Relaxed structures: Pnma Pt2Ge3(100) on Pm-3n Cr3Si(110)

4 cells of Pt2Ge3(100) on 3 of Cr3Si(110), with [001] along [1-10]; the film is strained by +1.8% and −2.5% in the plane and +0.6% along its normal. The learned potential PET-MAD placed the film on the substrate, for up to three pairs of terminations. DFT then relaxed up to 6 Å on each side of the interface, with the rest of the substrate held and the rest of the film rigid, and the same atoms of each slab alone.

The interface (72 Cr, 48 Ge, 32 Pt and 24 Si atoms), relaxed in r2SCAN+rVV10:
176
Lattice="0 6.3158 0 -13.3977 0 0 0 0 43.2" pbc="T T F"
Si -11.161 3.178 7.62
Si -6.696 3.178 7.62
Si -2.229 3.178 7.62
Si -13.394 6.297 7.619
Si -8.928 6.297 7.619
Si -4.462 6.297 7.619
Cr -13.394 3.904 8.3
Cr -8.928 3.904 8.3
Cr -4.463 3.904 8.3
Cr -11.162 5.572 8.302
Cr -6.696 5.572 8.302
Cr -2.23 5.572 8.302
Cr -12.282 1.581 9.132
Cr -10.046 1.579 9.132
Cr -7.816 1.581 9.132
Cr -5.58 1.579 9.132
Cr -3.35 1.581 9.132
Cr -1.114 1.579 9.132
Cr -11.165 4.001 9.891
Cr -6.699 4.001 9.891
Cr -2.233 4.001 9.891
Cr -8.932 5.474 9.889
Cr -4.466 5.474 9.889
Cr 0 5.474 9.889
Si -8.931 3.162 10.688
Si -4.465 3.162 10.688
Si 0.001 3.162 10.688
Si -11.165 6.313 10.687
Si -6.699 6.313 10.687
Si -2.233 6.313 10.687
Cr -8.933 0.798 11.467
Cr -4.467 0.798 11.467
Cr -0.001 0.798 11.467
Cr -11.165 2.359 11.467
Cr -6.699 2.359 11.467
Cr -2.233 2.359 11.467
Cr -12.283 4.736 12.264
Cr -10.047 4.737 12.264
Cr -7.817 4.736 12.264
Cr -5.582 4.737 12.264
Cr -3.351 4.736 12.264
Cr -1.116 4.737 12.264
Cr -11.165 0.79 13.041
Cr -6.699 0.79 13.041
Cr -2.233 0.79 13.041
Cr -8.932 2.368 13.041
Cr -4.466 2.368 13.041
Cr 0 2.368 13.041
Si -8.932 0 13.83
Si -4.466 0 13.83
Si 0 0 13.83
Si -11.165 3.158 13.83
Si -6.699 3.158 13.83
Si -2.233 3.158 13.83
Cr -8.932 3.964 14.632
Cr -4.461 3.953 14.64
Cr -0.006 3.953 14.639
Cr -11.168 5.508 14.639
Cr -6.697 5.507 14.64
Cr -2.233 5.506 14.637
Cr -12.281 1.577 15.42
Cr -10.054 1.574 15.415
Cr -7.81 1.573 15.416
Cr -5.584 1.576 15.42
Cr -3.349 1.576 15.424
Cr -1.119 1.576 15.423
Cr -11.16 3.944 16.203
Cr -6.704 3.943 16.203
Cr -2.234 3.931 16.213
Cr -8.932 5.544 16.188
Cr -4.463 5.529 16.185
Cr -0.004 5.53 16.184
Si -11.164 0.007 16.992
Si -6.7 0.005 16.993
Si -13.386 3.137 17.001
Si -8.932 3.146 16.957
Si -4.479 3.136 17.003
Si -2.234 6.309 16.984
Cr -13.395 0.809 17.814
Cr -4.471 0.807 17.817
Cr -2.234 2.344 17.85
Cr -8.932 0.812 17.853
Cr -11.16 2.331 17.883
Cr -6.704 2.329 17.885
Cr -9.996 4.745 18.504
Cr -7.868 4.742 18.506
Cr -3.389 4.729 18.521
Cr -1.081 4.73 18.518
Cr -12.328 4.764 18.517
Cr -5.541 4.759 18.52
Cr -11.193 0.74 19.334
Cr -6.672 0.735 19.333
Cr -2.235 0.673 19.3
Cr -8.932 2.485 19.272
Cr -13.323 2.373 19.361
Cr -4.544 2.372 19.365
Pt -2.232 3.121 20.341
Ge -4.382 6.219 20.272
Ge -0.087 6.221 20.267
Pt -8.931 0.002 20.407
Pt -11.152 3.385 20.398
Pt -6.72 3.379 20.408
Ge -4.36 3.556 21.642
Ge -0.104 3.568 21.633
Ge -2.226 0.986 21.739
Ge -8.977 2.227 21.675
Pt -11.918 1.19 21.784
Pt -5.964 1.17 21.784
Ge -10.65 5.27 21.946
Ge -7.236 5.256 21.959
Pt -3.998 5.775 22.829
Pt -0.449 5.778 22.834
Ge -3.969 1.927 23.721
Ge -0.455 1.926 23.723
Ge -10.615 1.816 23.789
Ge -7.196 1.828 23.803
Ge -12.057 4.937 24.322
Ge -5.753 4.934 24.338
Ge -8.894 5.017 24.26
Ge -2.217 4.93 24.352
Pt -8.903 2.727 25.449
Pt -2.21 2.676 25.425
Pt -12.228 2.696 25.518
Pt -5.575 2.688 25.529
Pt -10.581 0.181 25.683
Pt -7.231 0.181 25.683
Pt -3.882 0.181 25.683
Pt -0.532 0.181 25.683
Ge -10.58 4.216 26.728
Ge -7.23 4.216 26.728
Ge -3.881 4.216 26.728
Ge -0.532 4.216 26.728
Ge -12.255 0.899 27.433
Ge -8.906 0.899 27.433
Ge -5.556 0.899 27.433
Ge -2.207 0.899 27.433
Pt -12.255 3.275 28.378
Pt -8.905 3.275 28.378
Pt -5.556 3.275 28.378
Pt -2.207 3.275 28.378
Ge -12.255 5.583 29.351
Ge -8.906 5.583 29.351
Ge -5.556 5.583 29.351
Ge -2.207 5.583 29.351
Ge -10.58 2.426 30.022
Ge -7.231 2.426 30.022
Ge -3.881 2.426 30.022
Ge -0.532 2.426 30.022
Pt -10.581 0.117 30.974
Pt -7.231 0.117 30.974
Pt -3.882 0.117 30.974
Pt -0.532 0.117 30.974
Ge -10.575 4.047 31.949
Ge -7.225 4.047 31.949
Ge -3.876 4.047 31.949
Ge -0.526 4.047 31.949
Ge -12.251 1.04 32.685
Ge -8.902 1.04 32.685
Ge -5.552 1.04 32.685
Ge -2.203 1.04 32.685
Pt -12.249 3.302 33.73
Pt -8.9 3.302 33.73
Pt -5.551 3.302 33.73
Pt -2.201 3.302 33.73
Pt -10.576 5.784 33.846
Pt -7.226 5.784 33.846
Pt -3.877 5.784 33.846
Pt -0.527 5.784 33.846
Ge -10.576 1.821 35.007
Ge -7.226 1.821 35.007
Ge -3.877 1.821 35.007
Ge -0.528 1.821 35.007
Ge -12.25 5.045 35.624
Ge -8.901 5.045 35.624
Ge -5.551 5.045 35.624
Ge -2.202 5.045 35.624

The strained slab of Pnma Pt2Ge3(100) alone (48 Ge and 32 Pt atoms), relaxed in r2SCAN+rVV10:
80
Lattice="0 6.3158 0 -13.3977 0 0 0 0 28.8" pbc="T T F"
Pt -8.911 2.565 6.769
Pt -2.213 2.565 6.77
Pt -12.266 2.505 6.871
Pt -5.569 2.505 6.871
Ge -8.914 0.256 7.321
Ge -2.215 0.256 7.322
Ge -12.265 0.247 7.616
Ge -5.566 0.247 7.616
Ge -10.566 3.514 8.197
Ge -7.262 3.515 8.203
Ge -3.868 3.514 8.198
Ge -0.563 3.515 8.202
Pt -10.438 5.797 9.178
Pt -7.393 5.798 9.18
Pt -3.739 5.797 9.178
Pt -0.694 5.798 9.179
Ge -10.575 1.856 10.097
Ge -7.254 1.856 10.1
Ge -3.876 1.856 10.098
Ge -0.555 1.856 10.1
Ge -12.264 4.888 10.745
Ge -5.565 4.888 10.745
Ge -8.915 4.823 10.909
Ge -2.217 4.823 10.909
Pt -8.916 2.548 11.888
Pt -2.217 2.548 11.888
Pt -12.262 2.575 11.856
Pt -5.564 2.575 11.856
Pt -10.59 0.088 12.087
Pt -7.24 0.088 12.087
Pt -3.891 0.088 12.087
Pt -0.541 0.088 12.087
Ge -10.589 4.123 13.133
Ge -7.24 4.123 13.133
Ge -3.89 4.123 13.133
Ge -0.541 4.123 13.133
Ge -12.264 0.807 13.837
Ge -8.915 0.807 13.837
Ge -5.566 0.807 13.837
Ge -2.216 0.807 13.837
Pt -12.264 3.182 14.783
Pt -8.915 3.182 14.783
Pt -5.565 3.182 14.783
Pt -2.216 3.182 14.783
Ge -12.264 5.491 15.756
Ge -8.915 5.491 15.756
Ge -5.566 5.491 15.756
Ge -2.216 5.491 15.756
Ge -10.59 2.333 16.427
Ge -7.24 2.333 16.427
Ge -3.891 2.333 16.427
Ge -0.541 2.333 16.427
Pt -10.59 0.024 17.378
Pt -7.24 0.024 17.378
Pt -3.891 0.024 17.378
Pt -0.542 0.024 17.378
Ge -10.584 3.954 18.354
Ge -7.234 3.954 18.354
Ge -3.885 3.954 18.354
Ge -0.535 3.954 18.354
Ge -12.261 0.947 19.09
Ge -8.911 0.947 19.09
Ge -5.562 0.947 19.09
Ge -2.212 0.947 19.09
Pt -12.259 3.209 20.135
Pt -8.909 3.209 20.135
Pt -5.56 3.209 20.135
Pt -2.21 3.209 20.135
Pt -10.585 5.691 20.251
Pt -7.236 5.691 20.251
Pt -3.886 5.691 20.251
Pt -0.537 5.691 20.251
Ge -10.585 1.729 21.411
Ge -7.236 1.729 21.411
Ge -3.886 1.729 21.411
Ge -0.537 1.729 21.411
Ge -12.26 4.952 22.028
Ge -8.91 4.952 22.028
Ge -5.561 4.952 22.028
Ge -2.211 4.952 22.028

The interface (72 Cr, 48 Ge, 32 Pt and 24 Si atoms), relaxed in r2SCAN+rVV10:
176
Lattice="0 6.3158 0 -13.3977 0 0 0 0 43.2" pbc="T T F"
Si -11.161 3.178 7.539
Si -6.696 3.178 7.539
Si -2.229 3.178 7.539
Si -13.394 6.297 7.538
Si -8.928 6.297 7.538
Si -4.462 6.297 7.538
Cr -13.394 3.904 8.219
Cr -8.928 3.904 8.219
Cr -4.463 3.904 8.219
Cr -11.162 5.572 8.22
Cr -6.696 5.572 8.22
Cr -2.23 5.572 8.22
Cr -12.282 1.581 9.05
Cr -7.816 1.581 9.05
Cr -3.35 1.581 9.05
Cr -10.046 1.579 9.051
Cr -5.58 1.579 9.051
Cr -1.114 1.579 9.051
Cr -11.165 4.001 9.809
Cr -6.699 4.001 9.809
Cr -2.233 4.001 9.809
Cr -8.932 5.474 9.808
Cr -4.466 5.474 9.808
Cr 0 5.474 9.808
Si -8.931 3.162 10.606
Si -4.465 3.162 10.606
Si 0.001 3.162 10.606
Si -11.165 6.313 10.606
Si -6.699 6.313 10.606
Si -2.233 6.313 10.606
Cr -8.933 0.798 11.386
Cr -4.467 0.798 11.386
Cr -0.001 0.798 11.386
Cr -11.165 2.359 11.385
Cr -6.699 2.359 11.385
Cr -2.233 2.359 11.385
Cr -12.283 4.736 12.183
Cr -10.047 4.737 12.183
Cr -7.817 4.736 12.183
Cr -5.582 4.737 12.183
Cr -3.351 4.736 12.183
Cr -1.116 4.737 12.183
Cr -11.165 0.79 12.959
Cr -6.699 0.79 12.959
Cr -2.233 0.79 12.959
Cr -8.932 2.368 12.959
Cr -4.466 2.368 12.959
Cr 0 2.368 12.959
Si -8.932 0 13.749
Si -4.466 0 13.749
Si 0 0 13.749
Si -11.165 3.158 13.749
Si -6.699 3.158 13.749
Si -2.233 3.158 13.749
Cr -8.928 3.961 14.555
Cr -4.466 3.959 14.561
Cr -0.004 3.961 14.555
Cr -11.165 5.507 14.551
Cr -6.697 5.516 14.56
Cr -2.234 5.516 14.56
Cr -12.282 1.579 15.337
Cr -10.047 1.579 15.337
Cr -7.807 1.578 15.333
Cr -5.58 1.584 15.349
Cr -3.351 1.584 15.349
Cr -1.124 1.578 15.333
Cr -11.164 3.938 16.099
Cr -6.689 3.947 16.122
Cr -2.242 3.947 16.123
Cr -13.396 5.527 16.113
Cr -8.933 5.527 16.113
Cr -4.465 5.532 16.115
Si -11.164 0.014 16.894
Si -6.707 0.032 16.917
Si -2.223 0.032 16.918
Si -8.913 3.121 16.902
Si -0.019 3.121 16.903
Si -4.465 3.164 16.92
Cr -4.465 0.826 17.749
Cr -8.931 0.834 17.77
Cr 0 0.833 17.77
Cr -11.165 2.326 17.75
Cr -6.682 2.335 17.795
Cr -2.248 2.334 17.795
Cr -12.259 4.686 18.354
Cr -10.068 4.687 18.355
Cr -7.819 4.739 18.401
Cr -1.111 4.739 18.401
Cr -5.57 4.79 18.419
Cr -3.361 4.79 18.42
Cr -11.164 0.742 19.224
Cr -4.464 2.403 19.235
Cr -6.728 0.709 19.32
Cr -2.201 0.708 19.32
Cr -8.907 2.447 19.296
Cr -0.022 2.448 19.298
Ge -11.164 3.166 20.142
Ge -6.634 3.363 20.126
Ge -2.293 3.362 20.128
Ge -13.237 6.074 20.086
Ge -9.089 6.078 20.086
Ge -4.465 0.045 20.24
Pt -4.459 3.902 21.404
Ge -7.742 1.276 21.53
Ge -1.179 1.275 21.529
Pt -7.774 3.676 22.313
Pt -1.126 3.673 22.307
Pt -5.912 6.258 22.434
Pt -3.013 6.265 22.432
Pt -11.161 3.788 22.458
Pt -12.767 6.169 22.556
Pt -9.551 6.171 22.556
Ge -5.812 2.417 23.209
Ge -3.1 2.427 23.206
Ge -12.779 2.208 23.445
Ge -9.533 2.216 23.44
Ge -7.7 5.557 24.109
Ge -1.223 5.556 24.104
Ge -11.158 5.534 24.312
Ge -4.459 5.49 24.278
Pt -11.158 3.175 25.236
Pt -7.806 3.199 25.153
Pt -4.458 3.173 25.215
Pt -1.112 3.199 25.151
Ge -11.158 0.868 26.117
Ge -7.808 0.868 26.117
Ge -4.459 0.868 26.117
Ge -1.109 0.868 26.117
Ge -12.832 4.025 26.787
Ge -9.483 4.025 26.787
Ge -6.133 4.025 26.787
Ge -2.784 4.025 26.787
Pt -12.832 0.019 27.76
Pt -9.483 0.019 27.76
Pt -6.133 0.019 27.76
Pt -2.784 0.019 27.76
Ge -12.832 2.394 28.705
Ge -9.483 2.394 28.705
Ge -6.134 2.394 28.705
Ge -2.784 2.394 28.705
Ge -11.158 5.393 29.41
Ge -7.808 5.393 29.41
Ge -4.459 5.393 29.41
Ge -1.109 5.393 29.41
Pt -11.158 3.113 30.456
Pt -7.808 3.113 30.456
Pt -4.459 3.113 30.456
Pt -1.109 3.113 30.456
Pt -12.833 0.629 30.681
Pt -9.483 0.629 30.681
Pt -6.134 0.629 30.681
Pt -2.784 0.629 30.681
Ge -12.829 4.648 31.71
Ge -9.48 4.648 31.71
Ge -6.13 4.648 31.71
Ge -2.781 4.648 31.71
Ge -11.157 1.352 32.427
Ge -7.808 1.352 32.427
Ge -4.458 1.352 32.427
Ge -1.109 1.352 32.427
Pt -11.156 3.73 33.386
Pt -7.806 3.73 33.386
Pt -4.457 3.73 33.386
Pt -1.108 3.73 33.386
Ge -11.156 6.035 34.33
Ge -7.806 6.035 34.33
Ge -4.457 6.035 34.33
Ge -1.107 6.035 34.33
Ge -12.831 2.981 35.103
Ge -9.481 2.981 35.103
Ge -6.132 2.981 35.103
Ge -2.783 2.981 35.103
Pt -12.83 0.677 35.717
Pt -9.481 0.677 35.717
Pt -6.132 0.677 35.717
Pt -2.782 0.677 35.717

The strained slab of Pnma Pt2Ge3(100) alone (48 Ge and 32 Pt atoms), relaxed in r2SCAN+rVV10:
80
Lattice="0 6.3158 0 -13.3977 0 0 0 0 28.8" pbc="T T F"
Ge -12.829 4.486 6.768
Ge -9.48 4.486 6.768
Ge -6.13 4.486 6.768
Ge -2.781 4.486 6.768
Ge -11.154 1.417 7.521
Ge -7.805 1.417 7.521
Ge -4.455 1.417 7.521
Ge -1.106 1.417 7.521
Pt -11.154 3.824 8.556
Pt -7.805 3.824 8.556
Pt -4.455 3.824 8.556
Pt -1.106 3.824 8.556
Pt -12.829 6.251 8.711
Pt -9.479 6.251 8.711
Pt -6.13 6.251 8.711
Pt -2.78 6.251 8.711
Ge -12.829 2.239 9.764
Ge -9.479 2.239 9.764
Ge -6.13 2.239 9.764
Ge -2.781 2.239 9.764
Ge -11.154 5.498 10.5
Ge -7.805 5.498 10.5
Ge -4.455 5.498 10.5
Ge -1.106 5.498 10.5
Pt -11.154 3.141 11.455
Pt -7.805 3.141 11.455
Pt -4.456 3.141 11.455
Pt -1.106 3.141 11.455
Ge -11.154 0.847 12.4
Ge -7.805 0.847 12.4
Ge -4.456 0.847 12.4
Ge -1.106 0.847 12.4
Ge -12.829 4.004 13.07
Ge -9.48 4.004 13.07
Ge -6.13 4.004 13.07
Ge -2.781 4.004 13.07
Pt -12.829 6.314 14.043
Pt -9.48 6.314 14.043
Pt -6.13 6.314 14.043
Pt -2.781 6.314 14.043
Ge -12.829 2.373 14.988
Ge -9.48 2.373 14.988
Ge -6.13 2.373 14.988
Ge -2.781 2.373 14.988
Ge -11.155 5.372 15.693
Ge -7.805 5.372 15.693
Ge -4.456 5.372 15.693
Ge -1.106 5.372 15.693
Pt -11.155 3.092 16.739
Pt -7.805 3.092 16.739
Pt -4.456 3.092 16.739
Pt -1.106 3.092 16.739
Pt -12.83 0.608 16.964
Pt -9.48 0.608 16.964
Pt -6.131 0.608 16.964
Pt -2.781 0.608 16.964
Ge -12.826 4.628 17.993
Ge -9.477 4.628 17.993
Ge -6.127 4.628 17.993
Ge -2.778 4.628 17.993
Ge -11.154 1.331 18.71
Ge -7.804 1.331 18.71
Ge -4.455 1.331 18.71
Ge -1.106 1.331 18.71
Pt -11.153 3.709 19.669
Pt -7.803 3.709 19.669
Pt -4.454 3.709 19.669
Pt -1.105 3.709 19.669
Ge -11.153 6.015 20.613
Ge -7.803 6.015 20.613
Ge -4.454 6.015 20.613
Ge -1.104 6.015 20.613
Ge -12.828 2.961 21.387
Ge -9.478 2.961 21.387
Ge -6.129 2.961 21.387
Ge -2.779 2.961 21.387
Pt -12.827 0.656 22
Pt -9.478 0.656 22
Pt -6.129 0.656 22
Pt -2.779 0.656 22

The interface (72 Cr, 48 Ge, 32 Pt and 24 Si atoms), relaxed in r2SCAN+rVV10:
176
Lattice="0 6.3158 0 -13.3977 0 0 0 0 43.2" pbc="T T F"
Si -13.393 0.022 7.263
Si -8.927 0.022 7.263
Si -4.461 0.022 7.263
Cr -8.937 3.993 8.135
Cr -4.471 3.993 8.135
Cr -0.005 3.993 8.135
Cr -11.16 5.737 8.054
Cr -6.694 5.737 8.054
Cr -2.228 5.737 8.054
Cr -12.331 1.567 8.89
Cr -9.997 1.568 8.888
Cr -7.865 1.567 8.89
Cr -5.531 1.568 8.888
Cr -3.399 1.567 8.89
Cr -1.065 1.568 8.888
Cr -11.165 3.98 9.448
Cr -6.699 3.98 9.448
Cr -2.233 3.98 9.448
Cr -8.933 5.469 9.561
Cr -4.467 5.469 9.561
Cr -0.001 5.469 9.561
Si -8.931 3.174 10.426
Si -4.466 3.174 10.426
Si 0 3.174 10.426
Si -11.164 6.306 10.417
Si -6.698 6.306 10.417
Si -2.232 6.306 10.417
Cr -8.931 0.812 11.207
Cr -4.466 0.812 11.207
Cr 0 0.812 11.207
Cr -11.165 2.378 11.153
Cr -6.699 2.378 11.153
Cr -2.233 2.378 11.153
Cr -12.276 4.737 11.964
Cr -10.054 4.738 11.964
Cr -7.811 4.737 11.964
Cr -5.588 4.738 11.964
Cr -3.345 4.737 11.964
Cr -1.122 4.738 11.964
Cr -11.165 0.79 12.747
Cr -6.699 0.79 12.747
Cr -2.233 0.79 12.747
Cr -8.932 2.368 12.747
Cr -4.466 2.368 12.747
Cr 0 2.368 12.747
Si -8.932 0 13.536
Si -4.466 0 13.536
Si 0 0 13.536
Si -11.165 3.158 13.536
Si -6.699 3.158 13.536
Si -2.233 3.158 13.536
Cr -13.396 3.971 14.35
Cr -8.93 3.985 14.345
Cr -11.165 5.521 14.341
Cr -6.696 5.522 14.341
Cr -2.232 5.515 14.344
Cr -4.466 3.971 14.351
Cr -12.282 1.577 15.121
Cr -10.047 1.581 15.126
Cr -7.81 1.579 15.126
Cr -5.576 1.578 15.123
Cr -3.352 1.572 15.13
Cr -1.11 1.572 15.129
Cr -2.23 3.928 15.877
Cr -11.16 3.952 15.892
Cr -6.695 3.953 15.894
Cr -13.391 5.527 15.925
Cr -4.465 5.527 15.926
Cr -8.928 5.553 15.903
Si -11.154 0.027 16.701
Si -6.701 0.026 16.704
Si -2.229 0.006 16.698
Si -13.391 3.133 16.695
Si -8.926 3.134 16.672
Si -4.463 3.135 16.699
Cr -2.226 2.303 17.514
Cr -11.155 2.355 17.504
Cr -6.697 2.357 17.502
Cr -13.386 0.785 17.622
Cr -4.466 0.786 17.625
Cr -8.926 0.833 17.66
Cr -12.224 4.732 18.235
Cr -10.03 4.716 18.167
Cr -7.826 4.718 18.175
Cr -5.626 4.735 18.242
Cr -3.299 4.689 18.187
Cr -1.155 4.689 18.184
Cr -2.219 0.743 19.043
Cr -11.141 0.818 19.044
Cr -6.702 0.815 19.046
Cr -8.927 2.447 19.075
Cr -4.401 2.466 19.057
Cr -0.045 2.475 19.052
Si -11.247 3.137 19.823
Si -6.606 3.131 19.818
Si -2.221 3.198 19.853
Pt -4.337 6.049 20.209
Pt -0.096 6.04 20.204
Pt -10.659 5.271 20.684
Pt -7.142 5.269 20.689
Ge -3.93 1.862 21.387
Ge -0.474 1.86 21.378
Ge -2.214 5.22 21.426
Ge -10.538 1.337 21.556
Ge -7.26 1.33 21.561
Ge -8.901 4.601 22.232
Ge -12.474 4.807 22.214
Ge -5.334 4.802 22.221
Pt -2.194 2.354 23.138
Pt -8.897 2.303 23.176
Pt -12.295 2.463 23.175
Pt -5.511 2.461 23.18
Ge -2.2 6.299 23.969
Ge -12.255 0.069 24.127
Ge -5.539 0.067 24.129
Ge -8.898 6.262 24.104
Ge -10.571 3.317 24.771
Ge -7.228 3.318 24.777
Ge -3.848 3.329 24.791
Ge -0.547 3.331 24.796
Pt -10.574 5.598 25.841
Pt -7.221 5.598 25.843
Pt -3.807 5.617 25.807
Pt -0.589 5.618 25.806
Pt -12.248 1.767 26.053
Pt -8.898 1.767 26.053
Pt -5.549 1.767 26.053
Pt -2.199 1.767 26.053
Ge -12.247 4.048 27.098
Ge -8.898 4.048 27.098
Ge -5.548 4.048 27.098
Ge -2.199 4.048 27.098
Ge -10.573 1.048 27.802
Ge -7.223 1.048 27.802
Ge -3.874 1.048 27.802
Ge -0.524 1.048 27.802
Pt -10.572 4.989 28.748
Pt -7.223 4.989 28.748
Pt -3.874 4.989 28.748
Pt -0.524 4.989 28.748
Ge -10.573 2.68 29.721
Ge -7.223 2.68 29.721
Ge -3.874 2.68 29.721
Ge -0.524 2.68 29.721
Ge -12.247 5.838 30.392
Ge -8.898 5.838 30.392
Ge -5.549 5.838 30.392
Ge -2.199 5.838 30.392
Pt -12.248 1.831 31.343
Pt -8.898 1.831 31.343
Pt -5.549 1.831 31.343
Pt -2.199 1.831 31.343
Ge -12.242 4.217 32.319
Ge -8.892 4.217 32.319
Ge -5.543 4.217 32.319
Ge -2.193 4.217 32.319
Ge -10.569 0.908 33.055
Ge -7.22 0.908 33.055
Ge -3.87 0.908 33.055
Ge -0.521 0.908 33.055
Pt -10.567 4.962 34.1
Pt -7.218 4.962 34.1
Pt -3.868 4.962 34.1
Pt -0.519 4.962 34.1
Pt -12.243 2.48 34.216
Pt -8.893 2.48 34.216
Pt -5.544 2.48 34.216
Pt -2.194 2.48 34.216
Ge -12.243 0.126 35.376
Ge -8.893 0.126 35.376
Ge -5.544 0.126 35.376
Ge -2.195 0.126 35.376
Ge -10.568 3.218 35.993
Ge -7.218 3.218 35.993
Ge -3.869 3.218 35.993
Ge -0.52 3.218 35.993
